Relaxed structures: P63/mmc Nb2GaC(0001) on Fm-3m ZrO2(111)

4 cells of Nb2GaC(0001) on 3 of ZrO2(111), with [2-1-10] along [1-21]; the film is strained by −0.5% and −0.5% in the plane and +0.5% along its normal. The learned potential PET-MAD placed the film on the substrate, for up to three pairs of terminations. DFT then relaxed up to 6 Å on each side of the interface, with the rest of the substrate held and the rest of the film rigid, and the same atoms of each slab alone.

The interface (8 C, 8 Ga, 16 Nb, 42 O and 21 Zr atoms), relaxed in r2SCAN+rVV10:
95
Lattice="0 6.2226 0 -5.3889 -3.1113 0 0 0 46.08" pbc="T T F"
O -5.386 -1.037 6.819
O -3.59 2.074 6.819
O -1.793 5.186 6.819
Zr -3.594 -0.008 7.614
Zr -1.798 3.103 7.614
Zr -0.002 6.214 7.614
O -5.387 1.035 8.353
O -1.794 1.035 8.353
O -3.591 4.146 8.353
O -3.592 -0.002 9.761
O -5.388 3.109 9.761
O -1.796 3.109 9.761
Zr -3.597 -2.076 10.507
Zr -1.801 1.035 10.507
Zr -0.004 4.146 10.507
O -5.388 -1.039 11.236
O -3.592 2.073 11.236
O -1.796 5.184 11.236
O -3.593 -2.074 12.705
O -1.796 1.037 12.705
O 0 4.148 12.705
Zr -1.796 -1.037 13.439
Zr -3.593 2.074 13.439
Zr 0 2.074 13.439
O -3.593 0 14.172
O 0 0 14.172
O -1.796 3.111 14.172
O -1.796 -1.037 15.639
O -3.593 2.074 15.639
O 0 2.074 15.639
Zr -3.593 0 16.372
Zr 0 0 16.372
Zr -1.796 3.111 16.372
O -3.593 -2.074 17.105
O -1.796 1.037 17.105
O 0 4.148 17.105
O -3.593 0 18.572
O 0 0 18.572
O -1.796 3.111 18.572
Zr -3.593 -2.074 19.305
Zr -1.796 1.037 19.305
Zr 0 4.148 19.305
O -1.796 -1.037 20.039
O -3.593 2.074 20.039
O 0 2.074 20.039
O -1.797 1.037 21.47
O -3.592 4.147 21.512
O -0.001 4.149 21.517
Zr -1.796 -1.034 22.231
Zr -3.59 2.072 22.23
Zr -0.002 2.074 22.236
O -3.543 0.022 22.959
O -0.046 0.034 22.963
O -1.801 3.056 22.963
O -5.308 -0.98 24.473
O -3.68 2.111 24.465
O -1.79 5.091 24.468
Zr -3.532 0.012 25.186
Zr -0.041 0.041 25.188
Zr -1.827 3.056 25.189
O -1.793 1.038 25.674
O -3.588 4.137 26.229
O -5.385 1.051 26.313
Nb -1.784 1.046 27.843
Nb -4.502 -0.495 27.908
Nb -4.467 2.593 27.906
Nb -1.758 4.17 27.911
C -3.577 -2.06 29.122
C -3.588 1.022 29.121
C -0.904 2.619 29.122
C -0.86 5.721 29.122
Nb -5.379 -2.062 30.34
Nb -2.68 -0.517 30.344
Nb -2.69 2.596 30.341
Nb -5.376 1.043 30.398
Ga -4.476 -0.507 32.527
Ga -1.781 1.049 32.527
Ga -4.476 2.605 32.527
Ga -1.781 4.16 32.527
Nb -5.38 -2.063 34.697
Nb -2.685 -0.507 34.697
Nb -5.38 1.049 34.697
Nb -2.685 2.604 34.697
C -3.584 -2.064 35.93
C -0.89 -0.509 35.93
C -3.584 1.047 35.93
C -0.89 2.603 35.93
Nb -4.481 -0.508 37.16
Nb -1.786 1.047 37.16
Nb -4.481 2.603 37.16
Nb -1.786 4.159 37.16
Ga -5.369 -2.065 39.27
Ga -2.675 -0.509 39.27
Ga -5.369 1.047 39.27
Ga -2.675 2.602 39.27

The strained slab of P63/mmc Nb2GaC(0001) alone (8 C, 8 Ga and 16 Nb atoms), relaxed in r2SCAN+rVV10:
32
Lattice="0 6.2226 0 -5.3889 -3.1113 0 0 0 25.6" pbc="T T F"
Nb -4.484 -0.506 7.116
Nb -1.79 1.05 7.116
Nb -4.484 2.606 7.116
Nb -1.79 4.161 7.116
C -3.587 -2.062 8.275
C -0.892 -0.507 8.275
C -3.587 1.049 8.275
C -0.892 2.605 8.275
Nb -5.384 -2.065 9.529
Nb -2.69 -0.509 9.529
Nb -5.384 1.046 9.529
Nb -2.69 2.602 9.529
Ga -4.479 -0.501 11.709
Ga -1.785 1.055 11.709
Ga -4.479 2.611 11.709
Ga -1.785 4.166 11.709
Nb -5.383 -2.057 13.878
Nb -2.688 -0.501 13.878
Nb -5.383 1.055 13.878
Nb -2.688 2.61 13.878
C -3.587 -2.058 15.112
C -0.893 -0.503 15.112
C -3.587 1.053 15.112
C -0.893 2.609 15.112
Nb -4.484 -0.502 16.342
Nb -1.789 1.053 16.342
Nb -4.484 2.609 16.342
Nb -1.789 4.165 16.342
Ga -5.372 -2.059 18.452
Ga -2.678 -0.503 18.452
Ga -5.372 1.053 18.452
Ga -2.678 2.608 18.452
